Relaxed structures from a DFT study of rutile TiO2 with 2 Sc for Ti and 1 O vacancy in 8 formula units; lowest arrangement found, (101) film clamped to the lattice of IrO2

They can include metastable forms, forms that only their symmetry keeps from distorting, and reference structures, such as a clean host or a free molecule. Many lattices were held, and may come from another functional. Learned potentials proposed many of the starting structures, and made any amorphous part.

A crystal, started in the rutile structure (15 O, 2 Sc and 6 Ti atoms), relaxed in PBEsol while clamped as a (101) film:
23
Lattice="4.787 4.6062 -0.0926 4.4942 -4.3402 -0.0926 -4.9754 -0.1061 -6.0354" pbc="T T T"
Sc 4.214 0.077 -6.19
Sc -0.442 -0.033 -6.112
O -1.932 -1.441 -6.036
O 1.107 1.382 -6.045
Ti 1.813 -2.294 -4.893
O 0.64 -0.884 -4.515
O 3.486 0.972 -4.496
Ti 2.197 2.367 -4.527
O 0.705 3.571 -4.464
O -1.141 1.002 -4.434
O 1.268 -2.973 -3.072
Ti -0.07 0.146 -3.055
Ti 4.746 0.397 -3.144
O 1.3 1.394 -3.067
O 3.116 3.244 -3.131
O 5.372 -0.756 -1.758
O 3.492 -3.397 -1.686
O 0.826 -0.888 -1.662
O 3.606 0.941 -1.73
Ti 2.34 2.361 -1.66
Ti 2.019 -2.295 -1.292
O 7.682 -1.209 -0.219
O 1.442 1.342 -0.087

A crystal, started in the rutile structure (15 O, 2 Sc and 6 Ti atoms), relaxed in r2SCAN+rVV10 while clamped as a (101) film:
23
Lattice="4.772 4.6009 -0.0895 4.4966 -4.3479 -0.0895 -4.954 -0.104 -6.0566" pbc="T T T"
Sc 4.226 0.069 -6.206
Sc -0.423 -0.034 -6.13
O 1.12 1.382 -6.077
O -1.907 -1.443 -6.045
Ti 1.836 -2.29 -4.899
O 0.662 -0.881 -4.526
O 3.48 0.956 -4.507
Ti 2.193 2.354 -4.539
O 0.707 3.565 -4.474
O -1.128 1.006 -4.448
O 1.27 -2.983 -3.08
Ti -0.073 0.134 -3.063
Ti 4.736 0.381 -3.149
O 1.298 1.388 -3.075
O 3.118 3.237 -3.136
O 5.367 -0.77 -1.759
O 3.503 -3.395 -1.69
O 0.838 -0.886 -1.666
O 3.596 0.928 -1.733
Ti 2.328 2.349 -1.663
Ti 2.033 -2.29 -1.302
O 7.679 -1.221 -0.223
O 1.44 1.347 -0.072

A crystal, started in the rutile structure (15 O, 2 Sc and 6 Ti atoms), relaxed in LDA while clamped as a (101) film:
23
Lattice="4.7298 4.5606 -0.1017 4.4727 -4.3198 -0.1017 -4.9233 -0.1039 -5.9774" pbc="T T T"
Sc -0.425 -0.042 -6.064
Sc 4.187 0.06 -6.15
O -1.902 -1.429 -5.986
O 1.111 1.352 -5.988
Ti 1.819 -2.288 -4.859
O 0.643 -0.892 -4.48
O 3.467 0.958 -4.467
Ti 2.165 2.328 -4.498
O -1.127 0.988 -4.402
O 0.691 3.535 -4.43
O 1.286 -2.954 -3.05
Ti 4.712 0.378 -3.129
O 3.087 3.219 -3.112
Ti -0.087 0.117 -3.029
O 1.29 1.371 -3.045
O 5.329 -0.77 -1.756
O 3.48 -3.379 -1.678
O 3.586 0.933 -1.723
Ti 2.305 2.326 -1.654
O 0.815 -0.893 -1.646
Ti 2.016 -2.283 -1.287
O 7.62 -1.212 -0.232
O 1.428 1.325 -0.101
